Relaxed crystal structures

YTi31C32 (Pm-3m), relaxed in r2SCAN:
{"group": "Pm-3m", "cell": {"a": 8.704}, "sites": [["Y", "1a", 0, 0, 0], ["Ti", "3d", 0.5, 0, 0], ["Ti", "3c", 0, 0.5, 0.5], ["Ti", "1b", 0.5, 0.5, 0.5], ["Ti", "12i", 0, 0.2529, 0.2529], ["Ti", "12j", 0.5, 0.2508, 0.2508], ["C", "6e", 0.2628, 0, 0], ["C", "6f", 0.2506, 0.5, 0.5], ["C", "12h", 0.2515, 0.5, 0], ["C", "8g", 0.2508, 0.2508, 0.2508]]}

YTi30C31 (R-3), relaxed in r2SCAN:
{"group": "R-3", "cell": {"a": 17.138, "c": 7.538}, "sites": [["Y", "3a", 0, 0, 0], ["Ti", "18f", 0.0324, 0.1954, -0.0003], ["Ti", "18f", 0.1197, 0.0436, 0.3363], ["Ti", "18f", 0.1514, 0.2379, 0.335], ["Ti", "18f", 0.0644, 0.3869, -0.0002], ["Ti", "18f", 0.1289, 0.7742, 0], ["C", "3b", 0, 0, 0.5], ["C", "18f", 0.0796, 0.125, 0.176], ["C", "18f", 0.226, 0.3548, 0.5011], ["C", "18f", 0.0325, 0.1944, 0.5], ["C", "18f", 0.0639, 0.3865, 0.4999], ["C", "18f", 0.0964, 0.5804, 0.4998]]}

PaTi30C31 (R-3), relaxed in r2SCAN:
{"group": "R-3", "cell": {"a": 17.182, "c": 7.554}, "sites": [["Pa", "3a", 0, 0, 0], ["Ti", "18f", 0.0326, 0.1977, -0.0007], ["Ti", "18f", 0.1214, 0.0441, 0.3401], ["Ti", "18f", 0.1522, 0.239, 0.3352], ["Ti", "18f", 0.0643, 0.3871, -0.0006], ["Ti", "18f", 0.1288, 0.7742, -0.0005], ["C", "3b", 0, 0, 0.5], ["C", "18f", 0.0792, 0.1243, 0.1741], ["C", "18f", 0.2261, 0.3548, 0.5002], ["C", "18f", 0.0323, 0.1942, 0.5], ["C", "18f", 0.0641, 0.3866, 0.4996], ["C", "18f", 0.0958, 0.5802, 0.4993]]}

LuTi30C31 (R-3), relaxed in r2SCAN:
{"group": "R-3", "cell": {"a": 17.106, "c": 7.525}, "sites": [["Lu", "3a", 0, 0, 0], ["Ti", "18f", 0.0324, 0.1948, -0.0002], ["Ti", "18f", 0.1192, 0.0434, 0.3354], ["Ti", "18f", 0.1511, 0.2374, 0.3343], ["Ti", "18f", 0.0644, 0.387, -0.0001], ["Ti", "18f", 0.129, 0.7742, 0], ["C", "3b", 0, 0, 0.5], ["C", "18f", 0.0783, 0.123, 0.1732], ["C", "18f", 0.226, 0.3548, 0.5007], ["C", "18f", 0.0324, 0.1941, 0.5], ["C", "18f", 0.0641, 0.3867, 0.4999], ["C", "18f", 0.0964, 0.5804, 0.4998]]}

LuTi30C31 (R-3), relaxed in PBEsol:
{"group": "R-3", "cell": {"a": 16.968, "c": 7.463}, "sites": [["Lu", "3a", 0, 0, 0], ["Ti", "18f", 0.0323, 0.1948, -0.0003], ["Ti", "18f", 0.1192, 0.0434, 0.3354], ["Ti", "18f", 0.1512, 0.2376, 0.3346], ["Ti", "18f", 0.0644, 0.387, -0.0002], ["Ti", "18f", 0.1289, 0.7742, 0], ["C", "3b", 0, 0, 0.5], ["C", "18f", 0.0782, 0.1228, 0.1729], ["C", "18f", 0.2259, 0.3548, 0.5006], ["C", "18f", 0.0324, 0.1941, 0.5], ["C", "18f", 0.0641, 0.3867, 0.4998], ["C", "18f", 0.0964, 0.5804, 0.4998]]}

TmTi30C31 (R-3), relaxed in r2SCAN:
{"group": "R-3", "cell": {"a": 17.121, "c": 7.531}, "sites": [["Tm", "3a", 0, 0, 0], ["Ti", "18f", 0.0324, 0.195, -0.0003], ["Ti", "18f", 0.1194, 0.0435, 0.3357], ["Ti", "18f", 0.1513, 0.2377, 0.3347], ["Ti", "18f", 0.0644, 0.3869, -0.0001], ["Ti", "18f", 0.1289, 0.7742, 0.0001], ["C", "3b", 0, 0, 0.5], ["C", "18f", 0.0789, 0.124, 0.1746], ["C", "18f", 0.226, 0.3548, 0.5009], ["C", "18f", 0.0324, 0.1943, 0.5], ["C", "18f", 0.064, 0.3866, 0.4999], ["C", "18f", 0.0964, 0.5804, 0.4998]]}

TmTi31C32 (C2/m), relaxed in r2SCAN:
{"group": "C2/m", "cell": {"a": 15.062, "b": 12.296, "c": 7.53, "beta": 109.47}, "sites": [["Tm", "2a", 0, 0, 0], ["Ti", "2b", 0, 0.5, 0], ["Ti", "4i", 0.1261, 0, 0.7485], ["Ti", "4i", 0.2511, 0, 0.5026], ["Ti", "4i", 0.3752, 0, 0.2503], ["Ti", "4g", 0, 0.2522, 0], ["Ti", "4f", 0.25, 0.25, 0.5], ["Ti", "8j", 0.1255, 0.2514, 0.749], ["Ti", "8j", 0.063, 0.1262, 0.3776], ["Ti", "8j", 0.1889, 0.1259, 0.1261], ["Ti", "8j", 0.3127, 0.1249, 0.8752], ["Ti", "8j", 0.4376, 0.1246, 0.6252], ["C", "2c", 0, 0, 0.5], ["C", "2d", 0, 0.5, 0.5], ["C", "4i", 0.1311, 0, 0.2622], ["C", "4i", 0.2505, 0, 0.0002], ["C", "4i", 0.3757, 0, 0.7514], ["C", "4h", 0, 0.251, 0.5], ["C", "4e", 0.25, 0.25, 0], ["C", "8j", 0.1251, 0.2505, 0.2503], ["C", "8j", 0.0655, 0.1311, 0.869], ["C", "8j", 0.1882, 0.1254, 0.6256], ["C", "8j", 0.3129, 0.1247, 0.3762], ["C", "8j", 0.4375, 0.1242, 0.1251]]}

TmTi31C32 (C2/m), relaxed in r2SCAN:
{"group": "C2/m", "cell": {"a": 10.65, "b": 12.296, "c": 10.196, "beta": 100.03}, "sites": [["Tm", "2a", 0, 0, 0], ["Ti", "2b", 0, 0.5, 0], ["Ti", "4i", 0.3767, 0, 0.2514], ["Ti", "4i", 0.7502, 0, 0.4996], ["Ti", "4i", 0.1259, 0, 0.7479], ["Ti", "4g", 0, 0.252, 0], ["Ti", "4f", 0.25, 0.25, 0.5], ["Ti", "8j", 0.1254, 0.2511, 0.7485], ["Ti", "4h", 0, 0.1251, 0.5], ["Ti", "4h", 0, 0.375, 0.5], ["Ti", "8j", 0.2518, 0.1258, 0], ["Ti", "8j", 0.625, 0.1249, 0.2504], ["Ti", "8j", 0.1259, 0.126, 0.2522], ["C", "4i", 0.1966, 0, 0.1311], ["C", "4i", 0.5635, 0, 0.3756], ["C", "4i", 0.9376, 0, 0.6242], ["C", "4i", 0.3129, 0, 0.8746], ["C", "8j", 0.1872, 0.2499, 0.1255], ["C", "8j", 0.5627, 0.2496, 0.3758], ["C", "8j", 0.0657, 0.1309, 0.8687], ["C", "8j", 0.4383, 0.1246, 0.1254], ["C", "8j", 0.8123, 0.1251, 0.3758], ["C", "8j", 0.3126, 0.1247, 0.3763]]}

YTi31C31H (P4mm), relaxed in r2SCAN:
{"group": "P4mm", "cell": {"a": 8.719, "c": 8.67}, "sites": [["Y", "1a", 0, 0, 0.0086], ["H", "1a", 0, 0, 0.2693], ["Ti", "1a", 0, 0, 0.5093], ["Ti", "2c", 0.5, 0, -0.0029], ["Ti", "2c", 0.5, 0, 0.5035], ["Ti", "1b", 0.5, 0.5, -0.0008], ["Ti", "1b", 0.5, 0.5, 0.5009], ["Ti", "4d", 0.2532, 0.2532, 0.0004], ["Ti", "4d", 0.2497, 0.2497, 0.4993], ["Ti", "4e", 0.2676, 0, 0.2513], ["Ti", "4e", 0.2524, 0, 0.7497], ["Ti", "4f", 0.2535, 0.5, 0.251], ["Ti", "4f", 0.2509, 0.5, 0.749], ["C", "1a", 0, 0, 0.7397], ["C", "1b", 0.5, 0.5, 0.2509], ["C", "1b", 0.5, 0.5, 0.7492], ["C", "2c", 0.5, 0, 0.2518], ["C", "2c", 0.5, 0, 0.7484], ["C", "4e", 0.263, 0, 0.0018], ["C", "4e", 0.2497, 0, 0.4985], ["C", "4f", 0.252, 0.5, -0.0003], ["C", "4f", 0.2505, 0.5, 0.5005], ["C", "4d", 0.2491, 0.2491, 0.2506], ["C", "4d", 0.2504, 0.2504, 0.7499]]}

HoTi31C31H (Cm), relaxed in r2SCAN:
{"group": "Cm", "cell": {"a": 10.636, "b": 12.329, "c": 10.21, "beta": 100.28}, "sites": [["Ho", "2a", 0.006, 0, 0.004], ["H", "2a", 0.2022, 0, 0.1337], ["Ti", "2a", 0.4983, 0, 0], ["Ti", "2a", 0.3829, 0, 0.2556], ["Ti", "2a", 0.6234, 0, 0.7494], ["Ti", "2a", 0.7512, 0, 0.5005], ["Ti", "2a", 0.2483, 0, 0.4982], ["Ti", "2a", 0.1274, 0, 0.7473], ["Ti", "2a", 0.8741, 0, 0.2533], ["Ti", "4b", 0.0025, 0.2514, -0.0002], ["Ti", "4b", 0.2499, 0.2513, 0.5017], ["Ti", "4b", 0.1253, 0.2525, 0.7471], ["Ti", "4b", 0.8712, 0.2538, 0.2508], ["Ti", "4b", -0.0012, 0.1256, 0.5023], ["Ti", "4b", -0.0006, 0.3757, 0.5012], ["Ti", "4b", 0.2554, 0.1341, 0.9899], ["Ti", "4b", 0.7484, 0.1236, -0.0002], ["Ti", "4b", 0.626, 0.1236, 0.2508], ["Ti", "4b", 0.3758, 0.125, 0.7471], ["Ti", "4b", 0.1181, 0.1346, 0.26], ["Ti", "4b", 0.8753, 0.1247, 0.7485], ["C", "2a", 0.8072, 0, 0.8715], ["C", "2a", 0.5606, 0, 0.374], ["C", "2a", 0.4366, 0, 0.6246], ["C", "2a", 0.9379, 0, 0.6246], ["C", "2a", 0.0626, 0, 0.3735], ["C", "2a", 0.3112, 0, 0.8759], ["C", "2a", 0.6873, 0, 0.1255], ["C", "4b", 0.1865, 0.2488, 0.1253], ["C", "4b", 0.8134, 0.2499, 0.875], ["C", "4b", 0.5622, 0.2495, 0.3757], ["C", "4b", 0.4372, 0.2494, 0.624], ["C", "4b", 0.0673, 0.132, 0.8694], ["C", "4b", 0.936, 0.1316, 0.1332], ["C", "4b", 0.4349, 0.1233, 0.1249], ["C", "4b", 0.5623, 0.1242, 0.8744], ["C", "4b", 0.8109, 0.1249, 0.3762], ["C", "4b", 0.1875, 0.1254, 0.6239], ["C", "4b", 0.311, 0.1237, 0.3739], ["C", "4b", 0.6874, 0.1246, 0.6237]]}

HoTi31C31H (C2/m), relaxed in r2SCAN:
{"group": "C2/m", "cell": {"a": 15.086, "b": 12.31, "c": 7.535, "beta": 109.45}, "sites": [["Ho", "2a", 0, 0, 0], ["H", "2c", 0, 0, 0.5], ["Ti", "2b", 0, 0.5, 0], ["Ti", "4i", 0.1334, 0, 0.7625], ["Ti", "4i", 0.2504, 0, 0.5036], ["Ti", "4i", 0.3758, 0, 0.2521], ["Ti", "4g", 0, 0.254, 0], ["Ti", "4f", 0.25, 0.25, 0.5], ["Ti", "8j", 0.125, 0.2506, 0.7473], ["Ti", "8j", 0.0663, 0.1331, 0.3711], ["Ti", "8j", 0.1907, 0.1267, 0.1276], ["Ti", "8j", 0.3139, 0.1253, 0.8775], ["Ti", "8j", 0.4374, 0.123, 0.6249], ["C", "2d", 0, 0.5, 0.5], ["C", "4i", 0.1302, 0, 0.2661], ["C", "4i", 0.2495, 0, -0.0006], ["C", "4i", 0.3758, 0, 0.7515], ["C", "4h", 0, 0.2498, 0.5], ["C", "4e", 0.25, 0.25, 0], ["C", "8j", 0.1247, 0.2496, 0.2503], ["C", "8j", 0.0649, 0.1302, 0.8639], ["C", "8j", 0.1874, 0.1249, 0.6249], ["C", "8j", 0.3127, 0.1247, 0.3761], ["C", "8j", 0.4373, 0.1242, 0.1243]]}

ErTi31C31H (C2/m), relaxed in r2SCAN:
{"group": "C2/m", "cell": {"a": 15.085, "b": 12.305, "c": 7.532, "beta": 109.46}, "sites": [["Er", "2a", 0, 0, 0], ["H", "2c", 0, 0, 0.5], ["Ti", "2b", 0, 0.5, 0], ["Ti", "4i", 0.1333, 0, 0.7627], ["Ti", "4i", 0.2502, 0, 0.5034], ["Ti", "4i", 0.3758, 0, 0.2521], ["Ti", "4g", 0, 0.2538, 0], ["Ti", "4f", 0.25, 0.25, 0.5], ["Ti", "8j", 0.1249, 0.2505, 0.7474], ["Ti", "8j", 0.0662, 0.1329, 0.371], ["Ti", "8j", 0.1906, 0.1267, 0.1275], ["Ti", "8j", 0.314, 0.1253, 0.8774], ["Ti", "8j", 0.4374, 0.123, 0.6248], ["C", "2d", 0, 0.5, 0.5], ["C", "4i", 0.1299, 0, 0.2655], ["C", "4i", 0.2494, 0, -0.0007], ["C", "4i", 0.3759, 0, 0.7514], ["C", "4h", 0, 0.2498, 0.5], ["C", "4e", 0.25, 0.25, 0], ["C", "8j", 0.1248, 0.2496, 0.2504], ["C", "8j", 0.0647, 0.13, 0.8642], ["C", "8j", 0.1873, 0.1248, 0.6249], ["C", "8j", 0.3127, 0.1247, 0.376], ["C", "8j", 0.4373, 0.1243, 0.1242]]}

TmTi31C32 (Cm), relaxed in r2SCAN:
{"group": "Cm", "cell": {"a": 10.646, "b": 12.472, "c": 10.265, "beta": 100.65}, "sites": [["Tm", "2a", 0.0032, 0, 0.003], ["Ti", "2a", 0.4996, 0, 0.0025], ["Ti", "2a", 0.382, 0, 0.2555], ["Ti", "2a", 0.6184, 0, 0.7471], ["Ti", "2a", 0.7533, 0, 0.5023], ["Ti", "2a", 0.2483, 0, 0.4978], ["Ti", "2a", 0.1259, 0, 0.7456], ["Ti", "2a", 0.8729, 0, 0.2544], ["Ti", "4b", 0.0003, 0.2525, 0.0013], ["Ti", "4b", 0.2502, 0.2498, 0.4998], ["Ti", "4b", 0.1282, 0.2516, 0.7468], ["Ti", "4b", 0.8718, 0.2557, 0.2531], ["Ti", "4b", 1.0003, 0.1257, 0.4993], ["Ti", "4b", 1.0011, 0.3768, 0.501], ["Ti", "4b", 0.2546, 0.1302, 0.9899], ["Ti", "4b", 0.7438, 0.1362, 0.0145], ["Ti", "4b", 0.6251, 0.1236, 0.2548], ["Ti", "4b", 0.3757, 0.1225, 0.7478], ["Ti", "4b", 0.1173, 0.1331, 0.2596], ["Ti", "4b", 0.8839, 0.1388, 0.739], ["C", "4b", 0.806, 0.0499, 0.871], ["C", "2a", 0.5604, 0, 0.3743], ["C", "2a", 0.4376, 0, 0.6243], ["C", "2a", 0.9378, 0, 0.6256], ["C", "2a", 0.0615, 0, 0.3736], ["C", "2a", 0.3111, 0, 0.8759], ["C", "2a", 0.6879, 0, 0.127], ["C", "4b", 0.185, 0.2459, 0.1279], ["C", "4b", 0.8142, 0.2595, 0.8748], ["C", "4b", 0.5622, 0.2499, 0.3757], ["C", "4b", 0.4397, 0.2463, 0.6221], ["C", "4b", 0.0653, 0.1319, 0.8681], ["C", "4b", 0.9345, 0.1324, 0.1327], ["C", "4b", 0.435, 0.1225, 0.1264], ["C", "4b", 0.5632, 0.1241, 0.8768], ["C", "4b", 0.8113, 0.1252, 0.377], ["C", "4b", 0.188, 0.1245, 0.623], ["C", "4b", 0.311, 0.1234, 0.3741], ["C", "4b", 0.6887, 0.1258, 0.6233]]}

TmTi31C32 (Cm), relaxed in r2SCAN:
{"group": "Cm", "cell": {"a": 10.687, "b": 12.302, "c": 10.308, "beta": 100.55}, "sites": [["Tm", "2a", 0.0095, 0, 0.0051], ["Ti", "2a", 0.4951, 0, 0.0054], ["Ti", "2a", 0.3796, 0, 0.253], ["Ti", "2a", 0.6147, 0, 0.7809], ["Ti", "2a", 0.7719, 0, 0.4788], ["Ti", "2a", 0.2475, 0, 0.4976], ["Ti", "2a", 0.1278, 0, 0.748], ["Ti", "2a", 0.8782, 0, 0.2478], ["Ti", "4b", 0.0015, 0.2504, 0.002], ["Ti", "4b", 0.2515, 0.2509, 0.4977], ["Ti", "4b", 0.123, 0.2524, 0.7499], ["Ti", "4b", 0.8713, 0.2545, 0.249], ["Ti", "4b", 1.0034, 0.1281, 0.5017], ["Ti", "4b", 0.994, 0.3773, 0.4983], ["Ti", "4b", 0.2547, 0.1342, 0.9901], ["Ti", "4b", 0.7504, 0.1244, 0.0043], ["Ti", "4b", 0.6253, 0.1232, 0.2494], ["Ti", "4b", 0.3724, 0.1267, 0.7473], ["Ti", "4b", 0.1185, 0.1344, 0.2596], ["Ti", "4b", 0.8791, 0.1237, 0.7509], ["C", "2a", 0.6473, 0, 0.5982], ["C", "2a", 0.8089, 0, 0.8752], ["C", "2a", 0.558, 0, 0.365], ["C", "2a", 0.429, 0, 0.6282], ["C", "2a", 0.9407, 0, 0.6231], ["C", "2a", 0.064, 0, 0.3728], ["C", "2a", 0.3083, 0, 0.8771], ["C", "2a", 0.6876, 0, 0.1264], ["C", "4b", 0.1862, 0.2473, 0.1246], ["C", "4b", 0.812, 0.2488, 0.8749], ["C", "4b", 0.5625, 0.2485, 0.3757], ["C", "4b", 0.4364, 0.2492, 0.6239], ["C", "4b", 0.0657, 0.132, 0.8674], ["C", "4b", 0.9362, 0.1305, 0.1324], ["C", "4b", 0.4342, 0.1235, 0.1248], ["C", "4b", 0.5599, 0.1267, 0.8801], ["C", "4b", 0.8145, 0.1278, 0.3724], ["C", "4b", 0.1871, 0.1286, 0.6239], ["C", "4b", 0.3099, 0.1252, 0.3749], ["C", "4b", 0.6848, 0.1095, 0.6226]]}
